Relaxed structures from a DFT study of these cases:
- a Si dangling bond (backed by three C) with added OH near the interface of SiO2 on the polar faces of 4H-SiC
- a Si dangling bond (backed by three C) near the interface of SiO2 on the polar faces of 4H-SiC

They can include metastable forms and reference structures, such as a clean host or a free molecule. Learned potentials proposed many of the starting structures, and made any amorphous part.

A periodic cell (C91H8O64Si120), relaxed in r2SCAN:
283
Lattice="11.0972 0 0 -0.4268 11.089 0 -0.8096 0.6209 25.9901" pbc="T T T"
C 4.058 4.635 0.503
C 4.928 1.634 0.639
C 3.166 7.625 0.624
C 7.955 1.042 0.728
C 0.967 5.301 0.72
C 6.154 6.863 0.695
C 8.272 9.027 0.697
C 2.313 10.56 0.749
C 10.846 0.111 0.755
C 1.881 2.382 0.75
C 10.008 3.051 0.776
C 7.027 3.889 0.771
C 9.178 6.066 0.806
C 0.178 8.289 0.795
C 5.298 9.815 0.775
Si 3.621 2.897 1.227
Si 2.748 5.853 1.165
Si 6.59 2.175 1.341
Si 5.734 5.13 1.29
Si 7.849 7.321 1.346
Si 4.872 8.085 1.327
Si 1.89 8.818 1.335
Si 7.028 10.321 1.262
Si 1.454 0.661 1.371
Si 0.6 3.578 1.375
Si 8.732 4.317 1.382
Si -0.231 6.585 1.427
Si 9.978 9.499 1.37
Si 4.028 11.042 1.354
Si 9.628 1.365 1.486
C 2.742 5.842 3.12
C 6.586 2.15 3.228
C 3.612 2.897 3.156
C 5.721 5.111 3.19
C 7.868 7.318 3.228
C 4.87 8.071 3.211
C 1.897 8.804 3.224
C 7.026 10.311 3.183
C 4.026 11.035 3.233
C 1.461 0.667 3.252
C 9.594 1.387 3.322
C 0.611 3.607 3.254
C 8.728 4.355 3.255
C -0.23 6.571 3.281
C 9.992 9.52 3.252
Si 5.301 3.385 3.837
Si 2.332 4.124 3.815
Si 7.43 5.593 3.849
Si 4.44 6.34 3.818
Si 1.488 7.071 3.845
Si 6.583 8.57 3.83
Si 6.162 0.428 3.854
Si 3.176 1.177 3.851
Si 0.202 1.894 3.913
Si 8.29 2.631 3.883
Si 10.437 4.842 3.885
Si 9.574 7.803 3.882
Si 3.598 9.306 3.858
Si 0.611 10.026 3.874
Si 8.717 10.75 3.891
C 6.158 0.415 5.748
C 5.301 3.379 5.738
C 2.332 4.124 5.729
C 7.431 5.594 5.74
C 4.443 6.342 5.723
C 1.482 7.072 5.742
C 6.578 8.565 5.73
C 3.173 1.171 5.755
C 0.19 1.895 5.789
C 8.286 2.629 5.763
C 10.432 4.848 5.764
C 9.574 7.806 5.764
C 3.596 9.303 5.753
C 0.611 10.029 5.769
C 8.713 10.754 5.772
Si 1.47 0.667 6.402
Si 9.568 1.394 6.383
Si 6.574 2.136 6.374
Si 3.601 2.891 6.384
Si 0.629 3.627 6.378
Si 8.716 4.358 6.368
Si 5.718 5.109 6.357
Si 2.751 5.843 6.378
Si -0.228 6.577 6.368
Si 7.852 7.327 6.357
Si 4.872 8.066 6.367
Si 1.897 8.797 6.386
Si 9.999 9.531 6.394
Si 7.003 10.277 6.391
Si 4.025 11.025 6.388
C 8.716 4.355 8.244
C 5.711 5.111 8.241
C -0.227 6.582 8.244
C 7.846 7.334 8.232
C 1.466 0.67 8.293
C 9.564 1.392 8.257
C 6.568 2.126 8.258
C 3.6 2.886 8.286
C 0.631 3.627 8.257
C 2.745 5.842 8.277
C 4.871 8.064 8.263
C 1.894 8.797 8.277
C 9.997 9.537 8.278
C 7.001 10.28 8.284
C 4.02 11.02 8.286
Si 6.977 3.857 8.837
Si 9.143 6.113 8.819
Si 7.861 0.918 8.916
Si 4.869 1.651 8.94
Si 1.896 2.401 8.928
Si 10.026 3.107 8.853
Si 4.018 4.61 8.92
Si 1.04 5.345 8.909
Si 6.148 6.831 8.886
Si 3.173 7.566 8.918
Si 0.184 8.304 8.899
Si 8.283 9.046 8.902
Si 5.295 9.784 8.922
Si 2.317 10.521 8.92
Si -0.678 11.266 8.911
C 10.037 3.097 10.716
C 6.965 3.847 10.688
C 9.133 6.118 10.663
C 7.864 0.923 10.827
C 1.891 2.409 10.838
C 4.017 4.611 10.831
C 1.034 5.344 10.818
C 6.145 6.829 10.782
C 3.173 7.567 10.826
C 0.176 8.299 10.787
C 8.28 9.046 10.798
C 5.294 9.782 10.827
C 2.311 10.521 10.813
C -0.683 11.275 10.804
C 4.864 1.648 10.871
Si 8.713 4.355 11.105
Si 1.456 0.674 11.422
Si 5.752 5.093 11.393
Si -0.289 6.562 11.374
Si 7.858 7.3 11.389
Si 1.877 8.795 11.433
Si 9.998 9.543 11.406
Si 7.005 10.28 11.443
Si 9.573 1.427 11.46
Si 6.591 2.162 11.455
Si 3.586 2.9 11.506
Si 0.59 3.626 11.468
Si 2.74 5.846 11.468
Si 4.882 8.058 11.466
Si 4.007 10.995 11.487
C 8.719 4.338 12.829
C -0.331 6.536 13.244
C 1.461 0.674 13.281
C 5.794 5.079 13.274
C 7.868 7.273 13.283
C 1.855 8.78 13.319
C 9.999 9.559 13.279
C 7.004 10.28 13.331
C 9.571 1.456 13.442
C 6.606 2.173 13.388
C 0.554 3.633 13.435
C 2.749 5.868 13.391
C 4.897 8.05 13.409
C 4.005 10.973 13.413
C 3.572 2.917 13.468
Si 7.616 5.442 13.801
Si 8.341 2.884 13.892
Si 10.176 4.808 13.853
Si 4.535 6.296 13.937
Si 1.346 7.059 13.896
Si 9.563 7.813 13.851
Si 0.599 10.039 13.908
Si 8.711 10.781 13.939
Si 6.156 0.426 13.976
Si 3.151 1.144 13.97
Si 0.213 1.876 14.011
Si 5.338 3.408 13.965
Si 6.634 8.53 13.969
Si 3.54 9.204 14.041
Si 2.245 4.191 14.066
C 8.702 4.422 15.153
O 0.818 7.061 15.424
O 9.43 7.943 15.473
O 6.058 0.434 15.597
O 2.959 1.03 15.605
O 5.525 3.613 15.599
O 4.794 6.15 15.569
O 6.921 8.596 15.61
O 0.666 10.218 15.555
O 8.699 10.535 15.573
O 0.428 1.664 15.675
O 2.082 4.445 15.702
O 3.338 8.913 15.669
Si 8.429 9.025 16.137
Si 1.535 0.549 16.235
H 8.686 4.469 16.238
H 1.351 7.124 16.221
Si 5.23 4.904 16.527
H 10.413 1.734 17.106
Si 2.475 5.094 17.137
Si 6.25 0.76 17.153
O 2.56 6.736 17.181
Si 3.177 8.264 17.155
O 7.469 1.809 17.306
O 3.952 4.544 17.458
O 6.329 5.284 17.647
O 8.744 8.975 17.7
O 4.912 1.451 17.771
O 4.639 8.204 17.796
O 1.254 11.502 17.836
O 6.145 10.432 17.892
O 10.029 1.516 17.968
O 2.16 9.105 18.094
Si 8.624 2.16 18.384
O 1.551 4.576 18.355
O 8.763 3.781 18.51
O 8.995 6.49 18.685
Si 5.651 9.096 18.67
Si 8.435 7.993 18.94
Si 1.523 10.334 18.952
O 6.827 8.079 19.1
Si 4.603 2.223 19.168
Si 5.932 5.044 19.246
O 3.04 2.607 19.316
O 5.548 3.487 19.421
Si 8.747 5.086 19.472
Si 1.921 3.699 19.686
H 4.879 5.939 19.715
O 0.112 10.018 19.659
O 8.16 1.469 19.776
O 4.889 9.573 19.995
O 7.275 5.246 20.129
O 0.565 2.989 20.215
O 2.544 10.69 20.178
O 5.016 1.177 20.321
O 9.111 8.582 20.269
O 9.846 4.874 20.631
Si 4.093 10.781 20.69
Si -0.97 9.705 20.819
O 2.457 4.662 20.904
Si 8.681 1.175 21.273
Si -0.492 3.604 21.297
O 9.27 10.995 21.29
O 9.538 2.483 21.721
O 1.054 6.709 21.756
O -0.211 9.047 22.091
O 7.371 0.935 22.217
Si 1.658 5.263 22.189
O 4.539 10.67 22.242
O 0.422 4.226 22.506
Si 0.195 7.647 22.762
Si 5.64 11.537 23.077
O 9.962 6.806 23.197
O 2.531 5.536 23.523
O 5.23 1.589 23.826
O 8.83 4.464 24.092
O 1.137 7.914 24.057
O 4.093 3.705 24.217
O 9.76 2.034 24.311
O 5.083 5.99 24.312
O 3.933 8.18 24.266
O 6.671 8.255 24.272
O 2.382 10.113 24.327
O 8.712 10.373 24.328
O 6.169 10.67 24.32
O -0.002 11.246 24.324
O 2.627 1.579 24.356
Si 9.586 5.883 24.465
Si 3.679 5.183 24.612
Si 4.075 2.209 24.744
Si 5.319 7.516 24.818
Si 2.439 8.56 24.766
Si 7.318 9.673 24.836
Si 1.498 11.319 24.896
Si 9.631 11.628 24.881
Si 8.794 3.126 25.039
O 7.441 2.146 25.32
O -0.1 5.666 25.279
O 8.541 6.768 25.346
H 0.99 3.014 25.645
H 6.249 4.499 25.667
H -0.652 8.863 25.69
H 4.454 10.445 25.672

A periodic cell (C91H8O64Si120), relaxed in r2SCAN:
283
Lattice="11.0972 0 0 -0.4268 11.089 0 -0.8096 0.6209 25.9901" pbc="T T T"
C 4.053 4.637 0.499
C 4.923 1.636 0.637
C 3.162 7.627 0.619
C 7.952 1.044 0.727
C 1.877 2.384 0.749
C 0.963 5.303 0.718
C 6.149 6.866 0.692
C 8.268 9.029 0.693
C 2.309 10.562 0.748
C 10.842 0.114 0.753
C 10.004 3.054 0.775
C 7.024 3.892 0.768
C 9.174 6.069 0.805
C 0.174 8.291 0.793
C 5.294 9.818 0.773
Si 3.617 2.9 1.224
Si 2.745 5.855 1.161
Si 6.587 2.177 1.338
Si 5.729 5.132 1.286
Si 7.845 7.324 1.343
Si 4.868 8.087 1.323
Si 1.887 8.82 1.332
Si 7.024 10.323 1.259
Si 1.45 0.663 1.369
Si 0.596 3.581 1.373
Si 8.728 4.319 1.38
Si -0.234 6.587 1.425
Si 9.974 9.502 1.367
Si 4.024 11.045 1.351
Si 9.624 1.367 1.484
C 2.74 5.845 3.117
C 6.584 2.153 3.226
C 3.61 2.9 3.154
C 5.719 5.114 3.187
C 7.866 7.321 3.226
C 4.868 8.074 3.208
C 1.895 8.807 3.222
C 9.99 9.523 3.249
C 7.024 10.314 3.181
C 4.024 11.038 3.232
C 1.459 0.671 3.25
C 9.592 1.39 3.32
C 0.609 3.611 3.253
C 8.726 4.358 3.253
C -0.231 6.574 3.279
Si 3.175 1.181 3.848
Si 5.299 3.389 3.834
Si 2.331 4.128 3.813
Si 7.428 5.596 3.846
Si 4.438 6.343 3.815
Si 1.487 7.074 3.842
Si 6.581 8.573 3.827
Si 6.161 0.431 3.851
Si 0.2 1.898 3.911
Si 8.288 2.634 3.88
Si 10.435 4.846 3.882
Si 9.572 7.806 3.879
Si 3.596 9.309 3.856
Si 0.609 10.029 3.871
Si 8.716 10.753 3.888
C 6.159 0.42 5.746
C 5.302 3.383 5.736
C 2.332 4.128 5.727
C 7.431 5.598 5.739
C 4.443 6.346 5.721
C 1.483 7.076 5.74
C 6.579 8.568 5.728
C 3.174 1.176 5.753
C 0.19 1.9 5.786
C 8.286 2.634 5.762
C 10.432 4.852 5.762
C 9.574 7.81 5.762
C 3.597 9.307 5.752
C 0.611 10.033 5.767
C 8.713 10.758 5.77
Si 1.471 0.672 6.397
Si 9.568 1.399 6.38
Si 6.575 2.14 6.371
Si 3.602 2.896 6.381
Si 0.629 3.631 6.375
Si 8.716 4.363 6.366
Si 5.718 5.114 6.356
Si 2.752 5.847 6.376
Si -0.227 6.581 6.365
Si 7.853 7.33 6.356
Si 4.873 8.07 6.365
Si 1.897 8.801 6.383
Si 9.999 9.535 6.391
Si 7.004 10.281 6.388
Si 4.026 11.029 6.384
C 8.719 4.361 8.243
C 5.713 5.116 8.241
C -0.224 6.586 8.242
C 7.849 7.337 8.232
C 1.469 0.675 8.288
C 9.566 1.397 8.253
C 6.57 2.131 8.256
C 3.602 2.892 8.284
C 0.633 3.633 8.255
C 2.747 5.847 8.276
C 4.874 8.069 8.262
C 1.896 8.802 8.275
C 9.999 9.541 8.276
C 7.002 10.284 8.281
C 4.023 11.025 8.283
Si 10.028 3.112 8.849
Si 6.98 3.863 8.835
Si 9.148 6.118 8.821
Si 7.863 0.922 8.912
Si 4.871 1.656 8.938
Si 1.898 2.407 8.924
Si 4.019 4.615 8.92
Si 1.042 5.351 8.909
Si 6.151 6.836 8.885
Si 3.176 7.57 8.916
Si 0.187 8.307 8.896
Si 8.284 9.051 8.898
Si 5.297 9.788 8.92
Si 2.32 10.528 8.914
Si -0.675 11.272 8.904
C 10.039 3.102 10.712
C 6.969 3.853 10.687
C 9.144 6.124 10.669
C 7.868 0.926 10.823
C 1.895 2.416 10.832
C 4.019 4.619 10.834
C 1.038 5.349 10.82
C 6.151 6.834 10.782
C 3.179 7.573 10.825
C 0.181 8.303 10.785
C 8.283 9.05 10.794
C 5.297 9.787 10.827
C 2.315 10.529 10.805
C -0.679 11.282 10.797
C 4.867 1.655 10.868
Si 8.717 4.359 11.104
Si 1.461 0.682 11.412
Si 6.595 2.166 11.449
Si 5.756 5.098 11.393
Si -0.275 6.567 11.385
Si 7.864 7.304 11.384
Si 1.884 8.805 11.422
Si 10.001 9.551 11.392
Si 7.008 10.284 11.442
Si 9.576 1.432 11.454
Si 3.588 2.907 11.506
Si 0.592 3.629 11.464
Si 2.743 5.856 11.474
Si 4.889 8.062 11.47
Si 4.01 11.001 11.485
C 8.723 4.343 12.828
C 1.466 0.685 13.27
C 5.798 5.083 13.272
C -0.312 6.543 13.278
C 7.877 7.276 13.282
C 1.862 8.796 13.298
C 10.002 9.567 13.263
C 7.009 10.283 13.334
C 9.575 1.459 13.436
C 6.612 2.174 13.377
C 0.554 3.635 13.424
C 2.747 5.882 13.402
C 4.907 8.051 13.416
C 4.009 10.979 13.41
C 3.572 2.927 13.468
Si 7.618 5.441 13.803
Si 9.567 7.824 13.818
Si 8.343 2.884 13.887
Si 10.18 4.801 13.854
Si 4.537 6.296 13.948
Si 1.367 7.092 13.912
Si 0.608 10.053 13.888
Si 8.717 10.786 13.931
Si 6.158 0.431 13.973
Si 3.155 1.151 13.968
Si 0.216 1.881 14.005
Si 5.344 3.408 13.958
Si 6.646 8.532 13.97
Si 3.543 9.207 14.045
Si 2.237 4.202 14.071
C 8.706 4.419 15.153
O 1.079 7.204 15.517
O 9.531 7.948 15.467
O 0.654 10.222 15.535
O 6.06 0.441 15.593
O 2.956 1.026 15.6
O 5.558 3.594 15.584
O 4.786 6.118 15.574
O 6.989 8.565 15.605
O 8.731 10.526 15.565
O 0.428 1.666 15.666
O 2.022 4.463 15.69
O 3.336 8.902 15.655
H 0.189 7.478 15.789
Si 8.481 9.02 16.136
Si 1.53 0.547 16.231
H 8.685 4.459 16.239
Si 5.198 4.859 16.529
H 10.412 1.754 17.108
Si 2.454 5.076 17.141
Si 3.098 8.213 17.128
Si 6.246 0.771 17.151
O 7.462 1.823 17.299
O 2.664 6.661 17.292
O 3.912 4.417 17.404
O 6.28 5.259 17.656
O 8.802 8.955 17.693
O 4.907 1.457 17.771
O 4.569 8.287 17.782
O 1.241 11.491 17.828
O 6.161 10.447 17.883
O 10.019 1.521 17.962
O 2.051 9.059 18.041
O 1.52 4.524 18.343
Si 8.615 2.164 18.382
O 8.749 3.785 18.513
Si 5.632 9.109 18.64
O 8.986 6.485 18.692
Si 8.422 7.989 18.932
Si 1.496 10.297 18.928
O 6.812 8.069 19.016
Si 4.574 2.214 19.173
O 3.007 2.572 19.335
Si 5.895 5.036 19.256
O 5.507 3.483 19.452
Si 8.723 5.084 19.481
Si 1.889 3.673 19.684
H 4.841 5.937 19.712
O 0.085 10.025 19.659
O 8.15 1.467 19.77
O 4.948 9.576 20.013
O 7.247 5.249 20.126
O 2.553 10.622 20.135
O 0.529 2.974 20.226
O 4.99 1.16 20.318
O 9.068 8.593 20.269
O 9.815 4.871 20.645
Si 4.089 10.755 20.678
Si -0.996 9.705 20.816
O 2.429 4.643 20.898
Si 8.658 1.171 21.272
Si -0.52 3.599 21.307
O 9.251 10.997 21.297
O 9.504 2.483 21.733
O 1.043 6.703 21.753
O -0.231 9.04 22.081
O 7.343 0.924 22.206
Si 1.641 5.253 22.183
O 4.507 10.661 22.242
O 0.4 4.224 22.511
Si 0.187 7.645 22.755
Si 5.615 11.525 23.069
O 9.955 6.806 23.196
O 2.52 5.525 23.515
O 5.217 1.58 23.826
O 1.132 7.918 24.048
O 8.823 4.466 24.092
O 4.096 3.706 24.217
O 9.759 2.038 24.312
O 5.075 5.993 24.307
O 3.928 8.184 24.263
O 6.668 8.253 24.27
O 2.378 10.118 24.327
O 8.703 10.379 24.325
O 6.156 10.663 24.312
O -0.008 11.244 24.323
O 2.615 1.585 24.357
Si 9.581 5.884 24.463
Si 3.672 5.182 24.605
Si 4.067 2.209 24.742
Si 5.314 7.517 24.813
Si 2.433 8.563 24.761
Si 7.31 9.675 24.831
Si 1.491 11.322 24.895
Si 9.625 11.631 24.879
Si 8.79 3.128 25.038
O 7.437 2.147 25.318
O -0.103 5.668 25.278
O 8.539 6.77 25.346
H 0.986 3.017 25.644
H 6.245 4.501 25.664
H -0.655 8.865 25.687
H 4.451 10.449 25.671

A periodic cell (C91H8O64Si120), relaxed in HSE06:
283
Lattice="11.0972 0 0 -0.4268 11.089 0 -0.8096 0.6209 25.9901" pbc="T T T"
C 4.056 4.635 0.514
C 3.164 7.625 0.638
C 7.961 1.049 0.742
C 4.933 1.634 0.657
C 0.966 5.301 0.732
C 6.151 6.864 0.713
C 8.27 9.033 0.713
C 10.848 0.115 0.779
C 1.884 2.382 0.771
C 10.011 3.053 0.803
C 7.029 3.892 0.789
C 9.181 6.069 0.814
C 0.179 8.291 0.815
C 5.301 9.818 0.79
C 2.315 10.562 0.77
Si 3.625 2.898 1.242
Si 2.748 5.852 1.18
Si 5.732 5.13 1.303
Si 4.871 8.087 1.341
Si 7.03 10.328 1.28
Si 1.456 0.663 1.392
Si 6.593 2.177 1.361
Si 0.604 3.58 1.396
Si 8.733 4.321 1.4
Si -0.23 6.585 1.445
Si 7.85 7.323 1.357
Si 1.891 8.82 1.353
Si 9.978 9.501 1.387
Si 4.031 11.044 1.37
Si 9.63 1.366 1.509
C 2.746 5.843 3.13
C 6.59 2.152 3.244
C 3.617 2.899 3.168
C 5.723 5.112 3.201
C 7.871 7.32 3.239
C 4.872 8.073 3.222
C 1.901 8.806 3.239
C 7.029 10.314 3.197
C 4.031 11.037 3.248
C 1.465 0.669 3.269
C 9.598 1.389 3.341
C 0.615 3.609 3.271
C 8.731 4.358 3.27
C -0.226 6.572 3.296
C 9.995 9.522 3.266
Si 5.305 3.388 3.847
Si 2.338 4.126 3.826
Si 4.443 6.342 3.827
Si 6.587 8.573 3.837
Si 6.166 0.43 3.865
Si 3.181 1.18 3.861
Si 0.207 1.896 3.926
Si 8.293 2.634 3.894
Si 10.441 4.844 3.896
Si 7.432 5.595 3.858
Si 1.493 7.072 3.855
Si 9.577 7.804 3.892
Si 3.602 9.308 3.869
Si 0.614 10.027 3.885
Si 8.721 10.751 3.903
C 5.307 3.381 5.746
C 2.339 4.126 5.735
C 7.436 5.596 5.747
C 4.448 6.344 5.729
C 1.489 7.074 5.748
C 6.584 8.566 5.735
C 6.164 0.417 5.755
C 3.18 1.174 5.762
C 0.196 1.897 5.798
C 8.291 2.632 5.772
C 10.438 4.849 5.772
C 9.579 7.808 5.771
C 3.602 9.305 5.761
C 0.617 10.03 5.777
C 8.718 10.755 5.781
Si 1.477 0.669 6.404
Si 9.573 1.396 6.385
Si 6.579 2.138 6.377
Si 3.608 2.894 6.389
Si 0.636 3.629 6.381
Si 8.722 4.361 6.371
Si 5.722 5.112 6.36
Si 2.758 5.845 6.383
Si -0.221 6.579 6.369
Si 7.858 7.329 6.359
Si 4.879 8.068 6.37
Si 1.903 8.799 6.389
Si 10.005 9.532 6.398
Si 7.009 10.278 6.395
Si 4.032 11.027 6.391
C 8.724 4.358 8.247
C 5.718 5.113 8.242
C -0.217 6.583 8.243
C 7.854 7.335 8.232
C 1.475 0.672 8.292
C 9.571 1.393 8.255
C 6.574 2.127 8.258
C 3.608 2.888 8.287
C 0.64 3.63 8.257
C 2.753 5.844 8.279
C 4.879 8.066 8.263
C 1.903 8.799 8.278
C 10.005 9.538 8.279
C 7.007 10.281 8.284
C 4.029 11.023 8.286
Si 10.035 3.107 8.846
Si 6.984 3.859 8.832
Si 9.155 6.116 8.816
Si 7.869 0.919 8.912
Si 4.876 1.653 8.94
Si 1.904 2.404 8.925
Si 4.025 4.612 8.921
Si 1.048 5.348 8.909
Si 6.156 6.833 8.884
Si 3.182 7.567 8.916
Si 0.193 8.304 8.895
Si 8.29 9.048 8.898
Si 5.302 9.785 8.921
Si 2.327 10.524 8.915
Si -0.669 11.269 8.904
C 10.047 3.095 10.706
C 6.973 3.848 10.679
C 9.15 6.121 10.66
C 7.874 0.922 10.819
C 1.902 2.413 10.828
C 4.025 4.615 10.83
C 1.045 5.344 10.816
C 6.156 6.83 10.777
C 3.185 7.569 10.821
C 0.187 8.298 10.78
C 8.288 9.046 10.79
C 5.302 9.783 10.825
C 2.322 10.526 10.802
C -0.673 11.278 10.793
C 4.872 1.651 10.866
Si 8.723 4.355 11.083
Si 1.466 0.679 11.404
Si 9.582 1.428 11.449
Si 6.6 2.162 11.443
Si 5.762 5.094 11.384
Si -0.269 6.562 11.375
Si 7.87 7.299 11.373
Si 1.89 8.8 11.415
Si 10.007 9.546 11.382
Si 7.013 10.28 11.435
Si 3.594 2.903 11.502
Si 0.598 3.624 11.458
Si 2.749 5.851 11.466
Si 4.894 8.058 11.464
Si 4.016 10.997 11.482
C 8.729 4.337 12.805
C 10.008 9.561 13.249
C 1.471 0.681 13.259
C 5.807 5.08 13.259
C -0.307 6.534 13.263
C 7.883 7.268 13.267
C 1.868 8.791 13.288
C 7.013 10.278 13.323
C 9.579 1.454 13.425
C 6.619 2.171 13.367
C 0.559 3.631 13.414
C 2.754 5.878 13.389
C 4.913 8.047 13.405
C 4.015 10.974 13.405
C 3.578 2.923 13.46
Si 10.184 4.795 13.831
Si 7.627 5.433 13.781
Si 9.573 7.817 13.799
Si 8.349 2.882 13.865
Si 5.351 3.407 13.945
Si 4.545 6.29 13.933
Si 1.372 7.085 13.896
Si 0.613 10.049 13.873
Si 8.723 10.777 13.917
Si 6.165 0.429 13.966
Si 3.158 1.146 13.958
Si 0.221 1.875 13.993
Si 6.655 8.525 13.952
Si 3.548 9.202 14.036
Si 2.242 4.198 14.058
C 8.713 4.413 15.121
O 9.539 7.935 15.446
O 1.077 7.192 15.497
O 0.657 10.218 15.516
O 8.739 10.507 15.547
O 6.075 0.448 15.584
O 2.953 1.021 15.586
O 5.566 3.599 15.567
O 4.795 6.113 15.555
O 7 8.553 15.581
O 3.341 8.896 15.644
O 0.43 1.657 15.652
O 2.026 4.464 15.676
H 0.186 7.462 15.76
Si 8.488 9.003 16.113
Si 1.53 0.539 16.214
H 8.696 4.452 16.206
Si 5.202 4.859 16.513
Si 6.249 0.771 17.145
H 10.415 1.77 17.093
Si 2.46 5.08 17.122
Si 3.101 8.213 17.118
O 7.471 1.809 17.308
O 2.67 6.664 17.27
O 3.916 4.421 17.383
O 6.276 5.255 17.646
O 8.799 8.928 17.669
O 4.913 1.465 17.758
O 4.566 8.293 17.782
O 1.24 11.471 17.81
O 10.03 1.544 17.949
O 6.147 10.447 17.877
O 2.053 9.051 18.034
O 1.534 4.538 18.333
Si 8.624 2.166 18.381
O 8.74 3.786 18.507
Si 5.629 9.111 18.64
O 8.98 6.478 18.703
Si 8.42 7.984 18.923
Si 1.5 10.289 18.918
O 6.814 8.079 19.014
Si 4.571 2.216 19.158
Si 5.888 5.033 19.243
O 3.006 2.579 19.319
O 5.498 3.484 19.443
Si 8.713 5.076 19.483
Si 1.897 3.685 19.672
H 4.835 5.937 19.699
O 0.098 10.02 19.665
O 8.181 1.47 19.774
O 4.952 9.578 20.014
O 7.234 5.242 20.118
O 2.561 10.617 20.12
O 0.536 2.99 20.209
O 9.075 8.595 20.249
O 4.982 1.161 20.299
O 9.795 4.848 20.651
Si 4.091 10.759 20.669
Si -0.988 9.693 20.813
O 2.438 4.646 20.89
Si 8.677 1.162 21.274
Si -0.51 3.591 21.301
O 9.255 10.978 21.298
O 9.54 2.457 21.741
O 1.055 6.692 21.768
O -0.234 9.014 22.076
O 7.354 0.927 22.201
Si 1.655 5.241 22.183
O 4.515 10.679 22.232
O 0.414 4.214 22.498
Si 0.198 7.633 22.767
Si 5.626 11.53 23.065
O 9.973 6.792 23.223
O 2.533 5.498 23.519
O 5.229 1.576 23.838
O 8.83 4.464 24.128
O 1.146 7.917 24.052
O 4.119 3.702 24.243
O 9.754 2.035 24.341
O 5.074 5.998 24.327
O 3.931 8.188 24.288
O 6.671 8.253 24.303
O 6.168 10.661 24.303
O 2.631 1.582 24.381
O 2.374 10.117 24.351
O 8.711 10.379 24.359
O -0.002 11.257 24.352
Si 9.59 5.879 24.491
Si 3.679 5.176 24.619
Si 4.084 2.204 24.76
Si 5.314 7.519 24.837
Si 2.436 8.564 24.779
Si 7.312 9.679 24.849
Si 1.498 11.326 24.919
Si 9.63 11.632 24.908
Si 8.794 3.125 25.07
O -0.101 5.669 25.312
O 7.443 2.148 25.358
O 8.551 6.765 25.373
H 0.992 3.011 25.667
H 6.249 4.5 25.685
H -0.651 8.867 25.711
H 4.462 10.45 25.688
